Relaxed structures from a DFT study of an adlayer of C6H6 on Ru(0001)

They can include metastable forms and reference structures, such as a clean host or a free molecule. Learned potentials proposed many of the starting structures, and made any amorphous part.

A slab (C24H24Ru100), relaxed in rev-vdW-DF2 with the first 50 atoms held:
148
Lattice="13.5531 0 0 -6.7765 11.7373 0 0 0 25" pbc="T T F"
Ru 0 1.565 6
Ru 2.711 1.565 6
Ru 5.421 1.565 6
Ru 8.132 1.565 6
Ru 10.842 1.565 6
Ru -1.355 3.912 6
Ru 1.355 3.912 6
Ru 4.066 3.912 6
Ru 6.777 3.912 6
Ru 9.487 3.912 6
Ru -2.711 6.26 6
Ru 0 6.26 6
Ru 2.711 6.26 6
Ru 5.421 6.26 6
Ru 8.132 6.26 6
Ru -4.066 8.607 6
Ru -1.355 8.607 6
Ru 1.355 8.607 6
Ru 4.066 8.607 6
Ru 6.776 8.607 6
Ru -5.421 10.955 6
Ru -2.711 10.955 6
Ru 0 10.955 6
Ru 2.711 10.955 6
Ru 5.421 10.955 6
Ru 1.355 0.782 8.138
Ru 4.066 0.782 8.138
Ru 6.777 0.782 8.138
Ru 9.487 0.782 8.138
Ru 12.198 0.782 8.138
Ru 0 3.13 8.138
Ru 2.711 3.13 8.138
Ru 5.421 3.13 8.138
Ru 8.132 3.13 8.138
Ru 10.843 3.13 8.138
Ru -1.355 5.477 8.138
Ru 1.355 5.477 8.138
Ru 4.066 5.477 8.138
Ru 6.777 5.477 8.138
Ru 9.487 5.477 8.138
Ru -2.711 7.825 8.138
Ru 0 7.825 8.138
Ru 2.711 7.825 8.138
Ru 5.421 7.825 8.138
Ru 8.132 7.825 8.138
Ru -4.066 10.172 8.138
Ru -1.355 10.172 8.138
Ru 1.355 10.172 8.138
Ru 4.066 10.172 8.138
Ru 6.777 10.172 8.138
Ru 9.485 3.913 10.243
Ru 0.01 1.575 10.288
Ru 2.712 1.559 10.271
Ru 5.425 1.553 10.289
Ru 8.129 1.553 10.262
Ru 10.857 1.566 10.271
Ru -1.344 3.916 10.263
Ru 1.36 3.904 10.266
Ru 4.068 3.917 10.27
Ru 6.77 3.898 10.27
Ru -2.719 6.274 10.27
Ru -0.004 6.26 10.259
Ru 2.73 6.258 10.276
Ru 5.423 6.258 10.26
Ru 8.125 6.268 10.261
Ru -4.079 8.61 10.288
Ru -1.355 8.604 10.268
Ru 1.344 8.592 10.277
Ru 4.059 8.624 10.275
Ru 6.782 8.616 10.266
Ru -5.42 10.961 10.272
Ru -2.714 10.954 10.27
Ru -0.009 10.956 10.266
Ru 2.71 10.958 10.259
Ru 5.417 10.955 10.269
Ru 12.2 0.814 12.315
Ru 2.728 3.127 12.314
Ru 5.449 3.112 12.315
Ru 8.161 3.127 12.296
Ru 10.828 3.155 12.296
Ru 9.474 5.452 12.296
Ru -2.739 7.809 12.316
Ru 2.712 7.824 12.3
Ru -1.363 10.156 12.313
Ru 6.77 10.187 12.314
Ru 1.328 0.835 12.435
Ru 4.126 0.776 12.431
Ru 6.839 0.783 12.395
Ru 9.533 0.839 12.381
Ru -0.031 3.182 12.391
Ru 6.808 5.409 12.378
Ru -1.426 5.487 12.378
Ru 1.406 5.484 12.38
Ru 4.117 5.473 12.378
Ru -0.025 7.785 12.379
Ru 8.103 7.772 12.39
Ru 5.39 7.863 12.381
Ru -4.096 10.125 12.43
Ru 1.338 10.126 12.382
Ru 4.045 10.213 12.375
C 1.267 0.092 14.518
C 10.209 0.292 14.494
C 7.684 0.395 14.469
C 8.995 1.042 14.524
C 3.517 1.204 14.516
C 2.057 1.289 14.508
C -0.116 4.096 14.468
C 1.147 4.834 14.506
C -1.33 4.911 14.519
C 6.013 5.1 14.495
C 4.731 5.808 14.47
C 7.268 5.78 14.519
C -1.285 6.338 14.495
C 1.186 6.262 14.491
C -0.028 7.087 14.47
C 7.36 7.24 14.466
C 4.832 7.272 14.492
C 6.086 7.958 14.505
C 2.135 9.925 14.492
C -3.423 10.437 14.516
C -4.854 10.524 14.508
C 3.455 10.566 14.469
C 0.917 10.671 14.511
C -2.619 11.658 14.508
H 11.126 0.804 14.811
H 6.002 4.05 14.814
H -2.186 6.877 14.813
H 0.258 0.144 14.939
H 4.067 2.051 14.935
H 9.034 2.079 14.869
H 1.614 2.189 14.937
H 2.035 4.305 14.865
H -2.25 4.428 14.863
H 8.149 5.23 14.861
H 2.103 6.731 14.854
H 3.965 7.827 14.857
H 2.085 8.895 14.853
H 6.095 8.992 14.867
H -2.963 9.536 14.933
H -5.412 9.689 14.933
H 0.015 10.165 14.871
H -1.618 11.592 14.934
H 6.886 0.906 15.028
H -0.161 3.154 15.033
H 8.195 7.676 15.034
H 3.934 5.368 15.085
H -0.006 7.997 15.085
H 4.234 10.092 15.082

A slab (C24H24Ru100), relaxed in rev-vdW-DF2 with the first 50 atoms held:
148
Lattice="13.5531 0 0 -6.7765 11.7373 0 0 0 25" pbc="T T F"
Ru 0 1.565 6
Ru 2.711 1.565 6
Ru 5.421 1.565 6
Ru 8.132 1.565 6
Ru 10.842 1.565 6
Ru -1.355 3.912 6
Ru 1.355 3.912 6
Ru 4.066 3.912 6
Ru 6.777 3.912 6
Ru 9.487 3.912 6
Ru -2.711 6.26 6
Ru 0 6.26 6
Ru 2.711 6.26 6
Ru 5.421 6.26 6
Ru 8.132 6.26 6
Ru -4.066 8.607 6
Ru -1.355 8.607 6
Ru 1.355 8.607 6
Ru 4.066 8.607 6
Ru 6.776 8.607 6
Ru -5.421 10.955 6
Ru -2.711 10.955 6
Ru 0 10.955 6
Ru 2.711 10.955 6
Ru 5.421 10.955 6
Ru 1.355 0.782 8.138
Ru 4.066 0.782 8.138
Ru 6.777 0.782 8.138
Ru 9.487 0.782 8.138
Ru 12.198 0.782 8.138
Ru 0 3.13 8.138
Ru 2.711 3.13 8.138
Ru 5.421 3.13 8.138
Ru 8.132 3.13 8.138
Ru 10.843 3.13 8.138
Ru -1.355 5.477 8.138
Ru 1.355 5.477 8.138
Ru 4.066 5.477 8.138
Ru 6.777 5.477 8.138
Ru 9.487 5.477 8.138
Ru -2.711 7.825 8.138
Ru 0 7.825 8.138
Ru 2.711 7.825 8.138
Ru 5.421 7.825 8.138
Ru 8.132 7.825 8.138
Ru -4.066 10.172 8.138
Ru -1.355 10.172 8.138
Ru 1.355 10.172 8.138
Ru 4.066 10.172 8.138
Ru 6.777 10.172 8.138
Ru 9.485 3.913 10.243
Ru 0.01 1.575 10.288
Ru 2.714 1.56 10.272
Ru 5.425 1.553 10.289
Ru 8.13 1.553 10.263
Ru 10.857 1.567 10.271
Ru -1.344 3.916 10.262
Ru 1.361 3.904 10.265
Ru 4.068 3.918 10.27
Ru 6.77 3.899 10.27
Ru -2.719 6.275 10.27
Ru -0.004 6.26 10.26
Ru 2.73 6.258 10.276
Ru 5.424 6.259 10.259
Ru 8.125 6.268 10.262
Ru -4.079 8.61 10.287
Ru -1.354 8.604 10.268
Ru 1.343 8.592 10.277
Ru 4.059 8.624 10.276
Ru 6.781 8.616 10.266
Ru -5.421 10.962 10.272
Ru -2.715 10.953 10.269
Ru -0.009 10.956 10.266
Ru 2.71 10.958 10.259
Ru 5.417 10.956 10.269
Ru 12.201 0.815 12.316
Ru 2.728 3.128 12.314
Ru 5.45 3.112 12.315
Ru 8.162 3.128 12.296
Ru 10.829 3.157 12.297
Ru 9.475 5.453 12.297
Ru -2.74 7.81 12.316
Ru 2.712 7.825 12.3
Ru -1.362 10.156 12.313
Ru 6.77 10.188 12.314
Ru 1.33 0.837 12.434
Ru 4.128 0.774 12.43
Ru 6.839 0.783 12.394
Ru 9.533 0.84 12.381
Ru -0.029 3.184 12.39
Ru 6.809 5.41 12.379
Ru -1.425 5.489 12.379
Ru 1.407 5.485 12.379
Ru 4.118 5.474 12.377
Ru -0.026 7.786 12.38
Ru 8.104 7.773 12.39
Ru 5.39 7.865 12.381
Ru -4.098 10.126 12.428
Ru 1.338 10.126 12.383
Ru 4.046 10.215 12.375
C 1.27 0.122 14.519
C 10.205 0.3 14.496
C 7.679 0.39 14.469
C 8.987 1.044 14.523
C 3.543 1.188 14.517
C 2.086 1.302 14.506
C -0.102 4.087 14.467
C 1.156 4.833 14.504
C -1.32 4.897 14.519
C 6.015 5.102 14.495
C 4.732 5.807 14.47
C 7.268 5.786 14.519
C -1.282 6.325 14.497
C 1.189 6.261 14.49
C -0.029 7.08 14.471
C 7.356 7.246 14.467
C 4.829 7.271 14.492
C 6.08 7.96 14.506
C 2.143 9.926 14.492
C -3.447 10.425 14.516
C -4.876 10.541 14.505
C 3.459 10.574 14.469
C 0.92 10.665 14.511
C -2.619 11.63 14.504
H 11.119 0.817 14.815
H 6.007 4.052 14.815
H -2.186 6.858 14.818
H 0.265 0.194 14.944
H 4.11 2.023 14.939
H 9.021 2.082 14.866
H 1.661 2.212 14.929
H 2.049 4.31 14.862
H -2.237 4.409 14.863
H 8.151 5.237 14.86
H 2.105 6.734 14.853
H 3.96 7.825 14.856
H 2.099 8.896 14.854
H 6.085 8.993 14.868
H -3.006 9.516 14.936
H -5.451 9.716 14.925
H 0.023 10.154 14.873
H -1.617 11.543 14.925
H 6.879 0.895 15.031
H -0.14 3.147 15.035
H 8.19 7.685 15.033
H 3.936 5.365 15.084
H -0.01 7.99 15.087
H 4.24 10.105 15.082

A slab (C30H30Ru100), relaxed in rev-vdW-DF2 with the first 50 atoms held:
160
Lattice="13.5531 0 0 -6.7765 11.7373 0 0 0 25" pbc="T T F"
Ru 0 1.565 6
Ru 2.711 1.565 6
Ru 5.421 1.565 6
Ru 8.132 1.565 6
Ru 10.842 1.565 6
Ru -1.355 3.912 6
Ru 1.355 3.912 6
Ru 4.066 3.912 6
Ru 6.777 3.912 6
Ru 9.487 3.912 6
Ru -2.711 6.26 6
Ru 0 6.26 6
Ru 2.711 6.26 6
Ru 5.421 6.26 6
Ru 8.132 6.26 6
Ru -4.066 8.607 6
Ru -1.355 8.607 6
Ru 1.355 8.607 6
Ru 4.066 8.607 6
Ru 6.776 8.607 6
Ru -5.421 10.955 6
Ru -2.711 10.955 6
Ru 0 10.955 6
Ru 2.711 10.955 6
Ru 5.421 10.955 6
Ru 1.355 0.782 8.138
Ru 4.066 0.782 8.138
Ru 6.777 0.782 8.138
Ru 9.487 0.782 8.138
Ru 12.198 0.782 8.138
Ru 0 3.13 8.138
Ru 2.711 3.13 8.138
Ru 5.421 3.13 8.138
Ru 8.132 3.13 8.138
Ru 10.843 3.13 8.138
Ru -1.355 5.477 8.138
Ru 1.355 5.477 8.138
Ru 4.066 5.477 8.138
Ru 6.777 5.477 8.138
Ru 9.487 5.477 8.138
Ru -2.711 7.825 8.138
Ru 0 7.825 8.138
Ru 2.711 7.825 8.138
Ru 5.421 7.825 8.138
Ru 8.132 7.825 8.138
Ru -4.066 10.172 8.138
Ru -1.355 10.172 8.138
Ru 1.355 10.172 8.138
Ru 4.066 10.172 8.138
Ru 6.777 10.172 8.138
Ru -0.002 1.55 10.277
Ru 2.708 1.566 10.259
Ru 5.438 1.56 10.258
Ru 8.125 1.568 10.258
Ru 10.846 1.576 10.273
Ru -1.365 3.913 10.259
Ru 1.354 3.926 10.274
Ru 4.064 3.898 10.269
Ru 6.776 3.912 10.257
Ru 9.5 3.91 10.259
Ru -2.714 6.262 10.269
Ru 0.014 6.256 10.264
Ru 2.703 6.271 10.264
Ru 5.421 6.268 10.272
Ru 8.125 6.255 10.272
Ru -4.072 8.616 10.271
Ru -1.355 8.596 10.265
Ru 1.362 8.606 10.267
Ru 4.079 8.606 10.256
Ru 6.779 8.605 10.267
Ru -5.415 10.94 10.286
Ru 2.712 10.94 10.267
Ru -2.723 10.957 10.252
Ru -0.003 10.968 10.277
Ru 5.421 10.954 10.275
Ru 9.504 0.735 12.345
Ru 12.206 0.732 12.32
Ru 1.34 0.781 12.321
Ru 2.707 3.099 12.313
Ru 5.41 3.158 12.328
Ru 6.773 5.482 12.319
Ru 9.451 5.537 12.336
Ru -2.723 7.792 12.317
Ru 8.127 7.802 12.328
Ru -0.018 7.863 12.333
Ru -1.347 10.132 12.346
Ru 1.356 10.129 12.313
Ru 4.079 10.181 12.349
Ru 6.767 10.171 12.344
Ru 3.996 0.781 12.399
Ru 0.02 3.083 12.351
Ru 8.078 3.127 12.41
Ru 10.926 3.134 12.449
Ru 4.086 5.429 12.355
Ru -1.416 5.473 12.412
Ru 1.44 5.489 12.441
Ru 5.478 7.807 12.354
Ru -4.033 10.164 12.424
Ru 6.862 0.783 12.451
Ru 2.679 7.842 12.467
H 5.301 1.449 13.344
H 9.375 3.827 13.335
H -0.12 6.181 13.332
H 4.046 8.581 13.41
H -1.407 10.361 14.134
C -3.324 11.54 14.127
H 9.477 0.908 14.157
C 7.607 2.162 14.169
H 0.026 3.285 14.152
C -1.877 4.492 14.168
H 4.067 5.596 14.16
C 2.17 6.804 14.177
C 8.298 0.904 14.305
C -1.154 3.254 14.312
C 2.885 5.56 14.305
C -2.593 10.307 14.284
H 2.024 1.133 15.1
H 10.205 5.778 15.139
H 6.752 10.653 15.119
C 2.551 0.174 15.169
C 6.677 2.513 15.196
H 6.184 3.49 15.152
C 10.739 4.823 15.196
C 1.22 7.118 15.199
H 0.694 8.079 15.156
H 7.64 8.336 15.162
C 12.101 2.356 15.389
H 3.136 3.708 15.442
C 2.568 4.641 15.361
C -2.853 9.449 15.405
H 1.714 10.784 15.437
C 1.177 11.734 15.362
H 12.677 1.431 15.482
H -2.286 8.518 15.505
C 6.621 8.533 15.508
C 6.122 9.839 15.49
C 4.825 10.099 15.943
H 4.428 11.117 15.91
H 6.206 6.463 15.967
C 5.819 7.485 15.972
C 6.389 1.635 16.228
C 10.485 3.95 16.24
C 0.95 6.228 16.224
C 6.997 0.359 16.29
C 11.142 2.7 16.322
C 1.602 4.973 16.289
C -4.407 11.097 16.275
C 4.53 7.748 16.442
C 4.037 9.055 16.429
C -3.748 9.849 16.376
H 3.902 6.934 16.808
H 3.024 9.252 16.79
H 5.667 1.922 16.996
H 9.753 4.223 17.005
H 0.212 6.489 16.986
H 10.91 2.017 17.142
H 1.354 4.275 17.092
H -5.085 11.409 17.073
H -0.05 11.405 17.091
H -3.937 9.207 17.238
